Relaxed structures from a DFT study of cyclo[CCHCHCHCH] adsorbed on N-terminated ε-TaN(10-11)

They can include metastable forms and reference structures, such as a clean host or a free molecule. Learned potentials proposed many of the starting structures, and made any amorphous part.

A slab (C5H4N48Ta48), relaxed in rev-vdW-DF2 with the first 56 atoms held:
105
Lattice="10.7408 0 0 0 10.4199 0 0 0 25" pbc="T T F"
N 3.712 1.023 6
N 9.083 3.628 6
N 3.712 6.233 6
N 9.083 8.838 6
Ta 5.541 0 6.553
Ta 0.17 2.605 6.553
Ta 5.541 5.21 6.553
Ta 0.17 7.815 6.553
Ta 2.224 0 6.961
N 7.594 0.559 6.961
Ta 7.594 2.605 6.961
N 2.224 3.164 6.961
Ta 2.224 5.21 6.961
N 7.594 5.769 6.961
Ta 7.594 7.815 6.961
N 2.224 8.374 6.961
Ta 9.648 0 7.369
Ta 4.277 2.605 7.369
Ta 9.648 5.21 7.369
Ta 4.277 7.815 7.369
N 0.735 1.023 7.922
N 6.106 3.628 7.922
N 0.735 6.233 7.922
N 6.106 8.838 7.922
N 5.292 1.023 8.447
N 10.662 3.628 8.447
N 5.292 6.233 8.447
N 10.662 8.838 8.447
Ta 7.12 0 9
Ta 1.75 2.605 9
Ta 7.12 5.21 9
Ta 1.75 7.815 9
Ta 3.803 0 9.408
N 9.174 0.559 9.408
Ta 9.174 2.605 9.408
N 3.803 3.164 9.408
Ta 3.803 5.21 9.408
N 9.174 5.769 9.408
Ta 9.174 7.815 9.408
N 3.803 8.374 9.408
Ta 0.486 0 9.816
Ta 5.857 2.605 9.816
Ta 0.486 5.21 9.816
Ta 5.857 7.815 9.816
N 2.315 1.023 10.369
N 7.685 3.628 10.369
N 2.315 6.233 10.369
N 7.685 8.838 10.369
N 6.872 1.023 10.894
N 1.501 3.628 10.894
N 6.872 6.233 10.894
N 1.501 8.838 10.894
Ta 8.7 0 11.447
Ta 3.33 2.605 11.447
Ta 8.7 5.21 11.447
Ta 3.33 7.815 11.447
Ta 5.388 5.2 11.839
N 0.011 5.752 11.849
Ta 0.025 7.793 11.845
Ta 5.38 10.415 11.839
N 0.002 0.559 11.855
Ta 0.009 2.601 11.854
N 5.394 3.16 11.853
N 5.38 8.377 11.857
Ta 2.055 0 12.274
Ta 7.456 2.601 12.28
Ta 2.072 5.211 12.254
Ta 7.436 7.82 12.268
N 3.896 1.02 12.793
N 9.261 3.616 12.837
N 3.91 6.235 12.788
N 9.288 8.83 12.79
N 3.051 3.618 13.307
N 8.419 6.214 13.312
N 3.049 8.817 13.334
N 8.437 0.979 13.406
Ta 4.972 2.624 13.925
Ta 10.346 5.196 13.918
Ta 4.981 7.838 13.937
Ta 10.366 10.393 13.91
Ta 1.516 2.616 14.241
N 6.949 3.241 14.245
N 1.624 0.595 14.347
Ta 6.87 5.229 14.254
N 1.639 5.781 14.302
Ta 1.522 7.779 14.253
N 7.019 8.394 14.343
Ta 6.895 10.407 14.394
Ta 3.729 0.043 14.601
Ta 3.726 5.245 14.589
Ta 9.113 7.804 14.58
Ta 9.011 2.609 14.808
N 0.069 3.604 15.097
N 0.022 8.731 15.145
N 5.314 1.015 15.176
N 5.37 6.178 15.159
C 7.997 0.882 16.138
C 9.451 0.876 16.328
H 10.101 10.412 16.258
C 7.569 2.096 16.745
H 6.543 2.452 16.731
C 9.833 2.043 17.063
C 8.675 2.82 17.278
H 0.101 2.307 17.367
H 8.637 3.786 17.776

A slab (C5H4N48Ta48), relaxed in rev-vdW-DF2 with the first 56 atoms held:
105
Lattice="10.7408 0 0 0 10.4199 0 0 0 25" pbc="T T F"
N 3.712 1.023 6
N 9.083 3.628 6
N 3.712 6.233 6
N 9.083 8.838 6
Ta 5.541 0 6.553
Ta 0.17 2.605 6.553
Ta 5.541 5.21 6.553
Ta 0.17 7.815 6.553
Ta 2.224 0 6.961
N 7.594 0.559 6.961
Ta 7.594 2.605 6.961
N 2.224 3.164 6.961
Ta 2.224 5.21 6.961
N 7.594 5.769 6.961
Ta 7.594 7.815 6.961
N 2.224 8.374 6.961
Ta 9.648 0 7.369
Ta 4.277 2.605 7.369
Ta 9.648 5.21 7.369
Ta 4.277 7.815 7.369
N 0.735 1.023 7.922
N 6.106 3.628 7.922
N 0.735 6.233 7.922
N 6.106 8.838 7.922
N 5.292 1.023 8.447
N 10.662 3.628 8.447
N 5.292 6.233 8.447
N 10.662 8.838 8.447
Ta 7.12 0 9
Ta 1.75 2.605 9
Ta 7.12 5.21 9
Ta 1.75 7.815 9
Ta 3.803 0 9.408
N 9.174 0.559 9.408
Ta 9.174 2.605 9.408
N 3.803 3.164 9.408
Ta 3.803 5.21 9.408
N 9.174 5.769 9.408
Ta 9.174 7.815 9.408
N 3.803 8.374 9.408
Ta 0.486 0 9.816
Ta 5.857 2.605 9.816
Ta 0.486 5.21 9.816
Ta 5.857 7.815 9.816
N 2.315 1.023 10.369
N 7.685 3.628 10.369
N 2.315 6.233 10.369
N 7.685 8.838 10.369
N 6.872 1.023 10.894
N 1.501 3.628 10.894
N 6.872 6.233 10.894
N 1.501 8.838 10.894
Ta 8.7 0 11.447
Ta 3.33 2.605 11.447
Ta 8.7 5.21 11.447
Ta 3.33 7.815 11.447
Ta 5.379 5.211 11.838
N 0.014 5.774 11.824
Ta 5.392 10.412 11.844
N 0.01 0.544 11.864
Ta 0.03 2.584 11.854
N 5.385 3.172 11.855
Ta 0.009 7.81 11.862
N 5.386 8.373 11.854
Ta 2.07 -0.001 12.258
Ta 7.448 2.609 12.263
Ta 2.069 5.205 12.266
Ta 7.437 7.822 12.282
N 3.908 1.025 12.787
N 9.29 3.625 12.792
N 3.906 6.236 12.796
N 9.249 8.836 12.816
N 3.042 8.826 13.333
N 8.42 0.997 13.371
N 3.043 3.586 13.354
N 8.398 6.155 13.362
Ta 4.99 2.647 13.927
Ta 10.377 5.214 13.859
Ta 4.982 7.842 13.942
Ta 10.345 10.392 13.943
Ta 6.84 0.01 14.256
N 1.631 0.59 14.311
Ta 1.49 2.597 14.285
N 7.012 3.19 14.294
N 1.642 5.805 14.32
Ta 1.497 7.824 14.25
N 6.972 8.431 14.306
Ta 6.895 5.247 14.509
Ta 3.72 0.057 14.587
Ta 9.029 2.653 14.624
Ta 3.732 5.261 14.6
Ta 9.027 7.711 14.648
N 10.738 8.751 15.146
N 5.362 0.994 15.161
N 5.301 6.259 15.229
N 0.143 3.634 15.38
C 9.879 4.38 15.979
C 9.816 5.911 15.986
C 8.356 6.181 16.293
C 8.699 3.756 16.576
C 7.673 4.849 16.575
H 10.59 6.371 16.62
H 8.12 6.987 17.014
H 6.906 4.854 17.355
H 8.833 3.107 17.455

A slab (C5H4N48Ta48), relaxed in rev-vdW-DF2 with the first 56 atoms held:
105
Lattice="10.7408 0 0 0 10.4199 0 0 0 25" pbc="T T F"
N 3.712 1.023 6
N 9.083 3.628 6
N 3.712 6.233 6
N 9.083 8.838 6
Ta 5.541 0 6.553
Ta 0.17 2.605 6.553
Ta 5.541 5.21 6.553
Ta 0.17 7.815 6.553
Ta 2.224 0 6.961
N 7.594 0.559 6.961
Ta 7.594 2.605 6.961
N 2.224 3.164 6.961
Ta 2.224 5.21 6.961
N 7.594 5.769 6.961
Ta 7.594 7.815 6.961
N 2.224 8.374 6.961
Ta 9.648 0 7.369
Ta 4.277 2.605 7.369
Ta 9.648 5.21 7.369
Ta 4.277 7.815 7.369
N 0.735 1.023 7.922
N 6.106 3.628 7.922
N 0.735 6.233 7.922
N 6.106 8.838 7.922
N 5.292 1.023 8.447
N 10.662 3.628 8.447
N 5.292 6.233 8.447
N 10.662 8.838 8.447
Ta 7.12 0 9
Ta 1.75 2.605 9
Ta 7.12 5.21 9
Ta 1.75 7.815 9
Ta 3.803 0 9.408
N 9.174 0.559 9.408
Ta 9.174 2.605 9.408
N 3.803 3.164 9.408
Ta 3.803 5.21 9.408
N 9.174 5.769 9.408
Ta 9.174 7.815 9.408
N 3.803 8.374 9.408
Ta 0.486 0 9.816
Ta 5.857 2.605 9.816
Ta 0.486 5.21 9.816
Ta 5.857 7.815 9.816
N 2.315 1.023 10.369
N 7.685 3.628 10.369
N 2.315 6.233 10.369
N 7.685 8.838 10.369
N 6.872 1.023 10.894
N 1.501 3.628 10.894
N 6.872 6.233 10.894
N 1.501 8.838 10.894
Ta 8.7 0 11.447
Ta 3.33 2.605 11.447
Ta 8.7 5.21 11.447
Ta 3.33 7.815 11.447
Ta 5.393 5.2 11.848
Ta 0.023 7.79 11.839
Ta 5.378 10.413 11.83
N 10.74 0.565 11.856
Ta 0.008 2.606 11.86
N 5.393 3.158 11.857
N 0.009 5.75 11.853
N 5.387 8.37 11.852
Ta 2.054 0.006 12.261
Ta 7.446 2.609 12.284
Ta 2.071 5.201 12.253
Ta 7.454 7.807 12.276
N 3.895 1.02 12.781
N 9.255 3.636 12.808
N 3.904 6.232 12.79
N 9.302 8.832 12.811
N 3.065 3.611 13.312
N 3.053 8.824 13.319
N 8.401 0.985 13.399
N 8.431 6.218 13.396
Ta 10.35 0.002 13.919
Ta 4.984 2.626 13.934
Ta 10.351 5.173 13.925
Ta 4.965 7.845 13.923
Ta 1.518 2.626 14.246
Ta 1.545 7.745 14.213
N 1.629 0.621 14.303
N 6.995 3.209 14.307
Ta 6.855 5.221 14.263
N 1.629 5.723 14.314
N 6.967 8.406 14.291
Ta 6.824 10.409 14.318
Ta 3.7 0.047 14.589
Ta 3.726 5.238 14.589
Ta 9.067 2.565 14.694
Ta 9.072 7.982 14.702
N 0.02 3.545 15.147
N 0.157 8.756 15.061
N 5.267 1.024 15.169
N 5.364 6.202 15.154
C 8.77 9.81 15.974
C 9.712 0.577 16.159
H 0.007 0.407 16.472
C 7.514 10.314 16.514
H 6.651 9.677 16.735
C 8.965 1.665 16.837
C 7.643 1.212 17.013
H 9.431 2.441 17.447
H 6.839 1.78 17.481
